Relaxed structures: amorphous Al67Ti26Si7 oxide

A learned potential made each cell by melting and quenching, and DFT then relaxed it at 0 K.

A cell of the glass, with its volume free (Al26O65Si3Ti10), relaxed in r2SCAN+rVV10:
104
Lattice="10.3696 0 0 0 10.3696 0 0 0 10.3696" pbc="T T T"
O 9.728 9.639 0.07
O 3.379 1.907 0.164
O 9.361 2.043 0.166
O 4.985 6.794 0.215
O 10.189 4.603 0.254
O 2.329 5.419 0.341
O 8.13 7.805 0.416
O 2.695 8.36 0.42
Ti 7.68 2.071 0.885
Al 6.574 4.708 0.951
O 4.806 4.279 1.078
Si 1.082 4.68 1.232
Al 3.874 5.756 1.203
Al 6.494 7.785 1.18
O 0.467 7.624 1.396
O 5.083 8.919 1.43
O 1.249 0.648 1.539
Al 2.536 1.891 1.676
O 1.583 3.282 1.772
O 7.511 0.73 2.044
O 7.584 3.619 1.966
O 6.666 6.188 1.966
Al 9.193 7.844 2.042
O 0.973 5.552 2.592
O 3.46 6.764 2.558
Al 1.717 7.257 2.684
O 7.555 8.517 2.674
O 3.715 1.727 2.922
Ti 4.16 8.607 2.992
O 2.274 8.964 3.025
O 9.895 9.178 3.087
Al 0.932 10.295 3.188
O 9.014 6.572 3.306
Ti 8.346 10.242 3.374
Al 7.214 6.819 3.634
O 9.802 1.084 3.752
Al 7.564 3.761 3.839
O 6.058 2.659 3.855
O 9.365 4.012 3.932
O 5.557 7.732 3.936
Si 4.436 2.635 4.001
O 3.753 4.107 4.036
Al 10.286 5.563 4.134
O 4.564 9.883 4.349
O 1.567 6.854 4.444
O 6.822 5.257 4.473
O 1.891 0.558 4.584
O 7.117 0.024 4.785
Al 9.695 2.497 4.814
Ti 2.821 5.279 5.093
Al 6.071 8.989 5.136
O 1.01 4.531 5.207
O 7.994 2.566 5.262
Al 6.514 1.639 5.421
O 7.435 7.711 5.455
Ti 3.201 0.037 5.592
O 4.575 1.913 5.569
O 4.343 6.186 5.648
O 9.957 6.898 5.898
Al 1.229 7.716 5.996
Al 6.113 5.63 6.051
O 2.91 8.585 6.097
O 0.278 2.172 6.299
O 0.509 9.323 6.411
O 2.977 3.823 6.513
Si 8.527 7.168 6.59
Al 1.243 3.607 6.674
O 2.087 6.316 6.848
O 5.288 9.211 6.778
O 6.049 4.012 6.939
O 7.979 5.658 6.919
Al 4.205 7.585 6.914
O 2.546 0.853 7.194
O 6.701 1.17 7.153
Al 4.456 3.253 7.25
Ti 0.637 0.435 7.306
O 5.757 6.684 7.458
O 8.52 8.154 7.888
O 9.366 0.422 8.111
Al 7.436 4.48 8.082
Al 8.053 1.53 8.214
O 0.839 4.414 8.19
O 4.524 1.945 8.426
O 8.619 3.213 8.367
Ti 5.664 10.315 8.354
Ti 1.994 5.912 8.608
O 3.677 7.225 8.615
O 4.203 4.462 8.812
Al 2.886 1.033 8.992
Al 5.19 6 8.965
O 0.812 7.173 8.966
O 1.07 2.061 9.174
O 4.057 10.01 9.183
O 1.439 10.124 9.188
Al 10.209 3.382 9.364
O 6.156 8.765 9.369
Ti 8.216 9.09 9.422
O 7.282 0.501 9.488
O 6.779 5.216 9.555
Al 4.605 3.083 10.009
Al 4.29 8.451 10.043
O 6.369 2.786 10.231
Ti 1.061 8.486 10.209
Al 0.309 0.81 10.316

A cell of the glass, with its volume free (Al26O63Si2Ti10), relaxed in r2SCAN+rVV10:
101
Lattice="10.3892 0 0 0 10.3892 0 0 0 10.3892" pbc="T T T"
Al 6.85 1.337 0.124
O 0.499 0.037 0.233
O 6.957 3.119 0.418
O 9.454 8.255 0.361
O 5.672 5.382 0.511
O 6.677 9.916 0.462
O 10.229 2.94 0.598
O 4.018 3.324 0.654
O 8.831 4.885 0.689
Al 8.675 6.669 0.723
Al 3.9 1.326 0.81
O 3.726 9.877 0.769
Ti 0.93 1.531 1.048
Ti 2.052 6.601 1.061
O 1.662 4.753 1.446
Al 0.091 9.151 1.354
O 1.651 8.374 1.601
Ti 5.803 3.929 1.682
Al 10.266 4.527 1.664
Ti 5.759 7.002 1.731
O 7.454 7.381 1.744
O 7.893 1.051 1.869
O 5.329 1.42 1.971
O 2.493 1.857 2.019
O 3.575 6.96 2.01
Al 2.841 3.597 2.122
O 10.18 6.339 2.161
Al 3.355 8.818 2.185
Ti 6.427 0.073 2.39
O 10.374 1.082 2.675
O 5.297 8.748 2.672
O 6.139 5.473 2.844
Al 8.717 2.146 3.013
O 9.759 8.965 2.96
O 7.26 3.275 3.102
O 4.278 3.931 3.104
O 9.849 3.617 3.161
Ti 9.661 7.201 3.75
O 3.159 9.585 3.744
O 2.038 4.015 3.929
Ti 10.104 0.002 4.219
Ti 7.283 4.754 4.231
O 8.175 6.461 4.202
O 6.229 0.128 4.259
Al 4.79 9.446 4.434
O 8.618 1.105 4.509
Si 3.559 4.085 4.587
Ti 0.271 4.209 4.824
O 0.38 6.061 4.896
O 1.076 0.416 5.19
O 3.815 2.747 5.397
O 6.078 4.462 5.442
O 9.94 8.487 5.384
O 8.744 4.074 5.516
O 2.252 7.989 5.478
O 4.912 8.049 5.544
O 3.816 5.345 5.564
Al 7.244 0.744 5.732
Al 2.414 9.753 5.686
O 4.044 0.161 5.802
Al 3.567 6.98 6.229
Al 0.85 7.207 6.227
O 0.841 3.547 6.323
O 7.34 9.48 6.323
Si 4.393 1.628 6.39
O 5.991 1.798 6.492
Al 8.714 8.433 6.691
O 7.471 7.138 6.87
Al 6.042 8.204 6.915
O 8.441 1.545 6.963
Al 8.139 3.281 7.007
Al 5.418 4.917 7.022
O 2.126 6.431 7.259
O 9.875 6.919 7.404
O 2.132 9.705 7.484
O 4.99 6.626 7.61
O 3.457 1.87 7.736
O 7.097 4.566 7.708
Al 8.285 5.904 7.835
Al 0.575 3.222 7.999
O 5.383 9.263 8.147
O 0.489 1.492 8.242
O 9.374 9.31 8.157
Al 9.267 0.701 8.317
Al 2.119 0.749 8.393
O 9.327 3.864 8.384
O 4.558 4.369 8.494
Al 1.909 5.755 8.809
O 1.886 3.989 8.863
Al 9.819 7.77 9.103
Al 3.531 3.085 9.206
Al 4.841 6.067 9.44
O 8.332 6.691 9.357
O 8.35 1.564 9.557
O 5.155 1.206 9.808
O 0.758 6.673 9.77
O 2.503 1.595 9.945
Ti 5.181 9.502 9.871
O 3.154 6.196 9.953
Al 8.643 3.352 10.101
O 5.287 7.653 10.301

A cell of the glass, with its volume free (Al24O62Si3Ti10), relaxed in r2SCAN+rVV10:
99
Lattice="10.3013 0 0 0 10.3013 0 0 0 10.3013" pbc="T T T"
O 0.127 3.863 0.146
O 2.786 2.773 0.272
Si 6.031 4.311 0.279
Al 1.749 8.884 0.316
O 2.409 0.188 0.37
O 6.459 2.758 0.593
Al 2.941 4.479 0.633
O 7.151 5.377 0.604
O 4.62 4.865 0.802
O 2.881 7.587 0.795
Al 6.893 7.023 1.117
O 4.605 0.776 1.174
Al 6.311 1.099 1.224
O 0.219 8.889 1.194
Al 9.516 0.135 1.299
O 0.079 5.913 1.312
O 0.064 1.721 1.404
Al 3.039 1.495 1.626
O 7.772 0.237 1.682
Ti 10.185 4.093 2.037
O 5.424 7.328 1.973
Al 9.963 7.434 2.027
O 8.233 7.424 2.142
O 2.45 5.207 2.155
O 8.467 3.646 2.323
Ti 3.775 6.765 2.283
O 3.864 2.918 2.85
O 2.323 0.792 3.102
O 6.108 1.377 3.089
O 1.184 3.223 3.125
O 9.649 0.182 3.253
Al 0.645 1.468 3.362
O 3.031 7.859 3.426
Ti 7.825 0.413 3.618
Al 2.752 4.263 3.612
Si 5.152 2.494 3.809
O 10.053 7.438 3.808
O 4.278 5.44 3.86
O 7.192 8.951 3.874
O 9.702 4.937 3.975
Al 8.156 7.402 3.955
Ti 8.062 4.05 4.066
O 7.092 5.895 4.106
O 6.174 3.669 4.183
O 8.424 2.157 4.394
Al 0.461 6.113 4.744
Si 5.568 5.793 4.81
Al 2.843 0.859 4.862
Al 3.743 8.357 4.916
O 1.075 1.379 5.147
O 1.896 5.005 5.073
O 4.288 10.005 5.054
O 4.286 2.083 5.151
O 5.265 7.457 5.211
O 7.16 0.38 5.484
O 7.972 7.648 5.772
Ti 6.694 8.83 5.751
O 2.29 8.523 5.854
Ti 7.902 1.983 6.222
O 8.313 3.833 6.187
O 5.524 5.106 6.247
O 0.371 6.603 6.405
O 2.782 0.807 6.739
Ti 4.686 0.823 6.788
Al 0.936 0.979 6.886
O 9.291 1.193 7.029
Ti 1.854 5.017 7.05
Ti 1.324 7.98 7.189
O 6.315 1.931 7.284
O 5.564 9.543 7.268
O 0.386 9.605 7.371
O 2.73 6.555 7.493
O 2.873 3.691 7.62
Al 8.834 4.343 7.794
Al 5.999 5.349 7.85
O 0.244 4.667 8.047
O 7.751 5.757 8.044
O 7.942 8.95 7.951
Al 9.221 10.112 8.178
O 1.026 1.866 8.513
O 4.13 1.313 8.672
O 5.049 6.484 8.731
Al 8.33 7.301 8.716
Al 2.697 2.379 8.782
O 8.467 2.909 8.87
O 5.911 3.952 8.94
O 2.076 8.454 8.924
Al 6.727 2.278 9.031
Al 6.328 9.203 8.969
O 9.966 7.036 9.18
Ti 3.483 7.146 9.243
O 4.645 8.841 9.544
O 6.513 0.568 9.667
O 2.237 5.524 9.714
O 9.421 0.451 9.782
Al 10.052 2.202 9.822
Al 0.43 5.546 9.8
O 7.168 7.911 9.933
Al 4.052 0.098 9.96

A cell of the glass, with its volume free (Al26O63Si3Ti9), relaxed in r2SCAN+rVV10:
101
Lattice="10.4076 0 0 0 10.4076 0 0 0 10.4076" pbc="T T T"
O 0.675 0.641 0.06
Si 4.839 6.123 0.199
Al 1.802 7.185 0.209
O 2.16 9.011 0.237
O 1.586 5.368 0.288
Al 3.898 8.992 0.332
O 6.095 2.821 0.689
O 3.725 7.233 0.668
Al 5.806 0.997 0.83
O 8.124 4.341 0.806
O 8.8 9.981 0.986
O 8.624 7.195 1.062
O 4.788 9.979 1.404
O 5.82 5.96 1.544
Al 10.308 0.413 1.638
O 1.028 7.112 1.85
Al 9.155 3.545 1.953
O 10.193 2.16 2.053
Ti 6.406 4.058 2.06
Al 1.401 5.334 2.069
Al 8.665 8.582 2.253
O 6.514 0.8 2.55
O 2.197 3.746 2.596
O 10.118 4.851 2.652
O 6.956 8.493 2.7
O 10.218 9.503 2.774
O 1.796 0.833 2.857
O 7.794 3.131 2.981
O 4.992 3.58 2.97
O 2.785 6.002 3.11
Al 5.556 9.711 3.087
Al 1.178 2.457 3.159
Al 6.095 6.988 3.212
Al 0.648 8.06 3.256
O 4.634 8.116 3.417
Al 3.619 4.474 3.553
O 7.291 5.547 3.713
O 9.438 7.427 3.652
Al 9.077 5.755 3.826
O 2.218 8.692 3.817
Al 7.406 1.62 3.854
Si 2.459 10.32 4.028
O 4.065 0.228 4.13
O 4.841 5.798 4.284
Ti 3.426 7.15 4.435
O 8.894 1.219 4.63
O 0.668 3.019 4.771
O 6.218 9.959 4.917
O 6.281 2.152 5.081
O 6.442 7.386 5.125
O 2.946 4.25 5.208
O 9.815 5.105 5.305
O 1.576 6.556 5.253
O 1.667 0.172 5.388
Al 6.271 5.565 5.371
Al 5.085 0.927 5.524
Al 1.207 4.694 5.471
Al 9.705 2.256 5.709
Si 6.778 8.767 5.876
O 3.576 1.834 6.218
O 8.378 8.96 6.173
O 5.551 4.17 6.262
Al 3.924 3.561 6.477
O 3.63 7.385 6.541
O 8.446 3.207 6.644
Al 1.994 1.172 6.72
O 7.457 5.782 6.685
Al 6.667 2.786 6.818
Ti 8.971 5.122 7.016
O 0.406 1.952 7.084
Ti 1.72 6.995 7.109
O 5.824 1.143 7.225
O 1.414 4.946 7.29
O 9.992 6.788 7.307
O 5.964 8.824 7.276
O 1.068 8.732 7.408
Ti 9.522 8.539 7.472
Al 4.722 7.779 7.998
O 3.694 3.67 8.214
O 2.03 0.553 8.363
O 6.515 3.384 8.605
O 9.691 10.164 8.614
Al 5.374 0.225 8.655
O 2.511 6.676 8.803
O 8.886 5.082 8.935
O 8.235 8.199 8.945
Ti 0.221 1.835 9.026
Ti 2.29 4.657 9.045
O 4.303 9.206 9.028
O 5.435 6.67 9.2
Ti 1.171 9.655 9.246
O 1.245 3.226 9.426
O 8.985 2.268 9.53
Al 4.961 3.169 9.545
Al 7.948 3.676 9.598
O 0.262 7.756 9.728
Al 8.3 9.857 9.748
O 6.723 0.141 9.825
O 4.612 1.431 9.77
Ti 9.099 6.811 9.867
O 4.182 4.643 10.357

A cell of the glass, with its volume free (Al24O60Si2Ti10), relaxed in r2SCAN+rVV10:
96
Lattice="10.1237 0 0 0 10.1237 0 0 0 10.1237" pbc="T T T"
Ti 3.848 0.471 0.13
Al 6.423 1.832 0.234
O 6.702 8.575 0.163
O 9.033 9.665 0.899
Al 9.044 1.343 0.981
Al 5.528 4.544 1.056
O 4.31 8.375 1.081
O 5.507 0.572 1.222
Al 2.44 5.013 1.171
Al 1.616 1.9 1.287
O 9.104 4.411 1.329
O 4.117 5.521 1.491
O 7.622 2.039 1.688
O 3.098 0.984 1.84
O 8.877 7.186 1.792
Al 5.856 9.01 1.902
O 2.089 3.483 2.047
O 5.204 3.002 2.101
O 2.031 6.528 2.053
Si 8.953 8.731 2.239
O 0.242 1.361 2.284
Al 3.742 7.157 2.288
O 6.67 5.038 2.415
Ti 8.584 5.541 2.513
Al 4.571 1.422 2.843
O 7.454 9.249 2.775
Al 6.87 3.078 2.899
O 5.453 7.378 3.036
O 10.065 9.107 3.298
O 5.07 9.851 3.468
O 0.091 5.35 3.601
Al 1.632 6.316 3.731
Al 2.298 3.252 3.817
O 8.167 3.713 3.86
Al 0.233 0.671 3.961
Al 6.229 6.005 3.993
O 3.128 7.727 3.982
O 6.321 1.813 4.114
Al 6.998 0.138 4.178
O 3.496 2.043 4.228
O 7.885 6.519 4.233
O 2.695 4.943 4.318
O 0.773 2.66 4.521
Al 9.69 3.894 4.549
Al 4.857 8.439 4.639
O 5.546 4.451 4.794
O 1.68 0.199 4.904
O 8.708 0.54 4.87
O 0.862 7.267 4.973
Al 9.341 6.645 5.181
Al 1.987 8.619 5.246
O 6.484 9.104 5.405
O 5.38 6.835 5.466
Al 3.241 0.973 5.697
Ti 3.989 5.293 5.687
Ti 6.146 2.88 5.882
O 9.377 4.965 5.897
O 3.712 9.248 5.918
O 4.855 1.765 6.409
O 8.906 7.853 6.414
O 7.669 2.177 6.636
Ti 8.377 0.543 6.746
O 3.089 6.504 6.705
O 3.348 4.071 6.821
Ti 6.884 7.733 6.791
O 1.548 8.635 7.1
O 2.63 1.635 7.264
O 9.973 0.812 7.514
O 5.795 3.851 7.491
Al 9.791 4.856 7.523
O 7.193 6.152 7.495
Al 0.045 7.862 7.705
Ti 3.294 8.218 7.661
O 0.671 6.226 7.848
O 7.409 9.408 7.833
O 0.887 3.623 7.873
O 5.292 7.957 7.911
Al 4.253 2.823 7.962
Ti 1.155 1.847 8.272
Ti 2.48 5.223 8.314
Al 6.872 4.748 8.655
O 8.67 4.456 8.775
O 3.423 9.36 9.006
O 3.33 6.782 9.11
O 9.281 8.404 9.052
O 4.877 1.645 9.232
O 3.514 4.023 9.233
Si 8.017 9.335 9.505
O 7.821 0.913 9.59
Ti 5.124 7.429 9.652
O 2.212 1.383 9.79
O 5.988 5.886 9.845
O 6.468 3.574 10.003
Al 9.905 4.077 9.994
O 1.301 4.979 9.984
O 0.077 2.336 10.122

A cell of the glass, with its volume free (Al26O65Si3Ti10), relaxed in r2SCAN+rVV10:
104
Lattice="10.4452 0 0 0 10.4452 0 0 0 10.4452" pbc="T T T"
O 6.552 1.266 0.067
Al 4.946 2.206 0.101
Ti 2.734 9.779 0.083
Al 9.419 3.048 0.152
O 3.582 1.033 0.3
O 3.441 3.519 0.277
O 6.323 5.136 0.448
O 0.761 10.26 0.401
O 0.704 2.96 0.515
O 8.232 7.059 0.544
Al 4.561 4.86 0.721
Ti 2.271 6.794 0.758
Ti 2.218 2.542 1.255
O 6.181 9.106 1.272
O 8.219 2.964 1.445
Al 9.842 6.585 1.364
O 2.578 8.433 1.43
Ti 8.096 8.702 1.42
Al 7.536 1.371 1.579
O 5.36 3.23 1.643
O 8.689 0.042 1.685
O 3.693 5.823 2.027
O 9.834 8.315 2.024
Ti 7.25 4.674 2.114
O 1.998 0.944 2.231
O 8.803 5.417 2.239
O 0.984 6.125 2.286
Ti 0.188 10.373 2.271
O 6.34 1.042 2.856
O 2.016 3.684 2.916
O 6.135 6.012 2.949
Al 5.893 9.741 2.894
O 10.153 1.46 3.097
Al 5.48 2.556 3.283
Si 1.111 4.973 3.385
Si 4.585 6.066 3.378
O 4.255 9.785 3.374
O 7.234 8.87 3.618
O 6.94 3.563 3.738
O 1.179 9.607 3.689
Ti 2.914 0.339 3.837
O 3.891 2.144 3.956
O 10.161 4.357 4.043
O 4.41 4.62 4.226
Al 10.344 2.597 4.345
O 4.047 7.212 4.349
Al 2.906 3.533 4.713
O 1.792 5.299 4.854
O 10.314 7.226 5.014
Al 0.295 8.947 5.041
Al 7.833 3.753 5.244
Al 7.747 9.206 5.257
O 9.356 9.979 5.307
O 1.357 2.723 5.365
O 8.994 2.444 5.475
O 2.747 0.381 5.573
Ti 0.012 5.68 5.814
O 7.138 0.335 5.946
Al 5.089 4.714 5.878
O 8.502 5.295 5.9
Al 4.525 7.635 5.968
O 5.296 9.151 6.094
O 6.374 3.589 6.241
O 5.725 6.306 6.218
O 3.672 3.858 6.44
O 1.242 9.167 6.502
Al 8.803 0.978 6.553
O 7.836 8.066 6.646
Si 5.779 0.039 6.84
O 4.792 1.263 6.821
Al 1.878 0.423 7.047
Al 7.419 6.317 6.989
Al 0.944 2.84 7.12
O 0.176 1.209 7.272
O 3.465 7.511 7.402
O 0.152 4.307 7.509
O 0.59 6.583 7.465
Al 3.984 2.55 7.592
O 2.349 2.087 7.857
O 7.779 2.064 7.899
Ti 1.522 8.057 7.938
Al 6.69 3.391 8.007
O 8.801 10.261 7.951
O 6.832 5.095 8.241
Al 8.609 8.498 8.303
O 6.237 10.217 8.392
O 8.621 6.683 8.472
O 1.925 10.15 8.68
Al 10.107 5.562 8.842
O 10.329 8.665 8.837
O 5.174 2.932 8.87
Ti 0.022 0.073 9.134
Al 7.68 0.737 9.129
Al 4.181 7.438 9.061
O 6.029 7.414 9.209
O 2.298 7.886 9.607
Al 7.309 6.06 9.717
O 9.001 4.514 9.774
O 4.308 9.129 9.761
O 9.272 1.4 9.867
Al 6.072 9.115 9.888
O 7.905 9.293 9.912
O 3.745 6.064 10.088
O 0.487 6.252 10.361
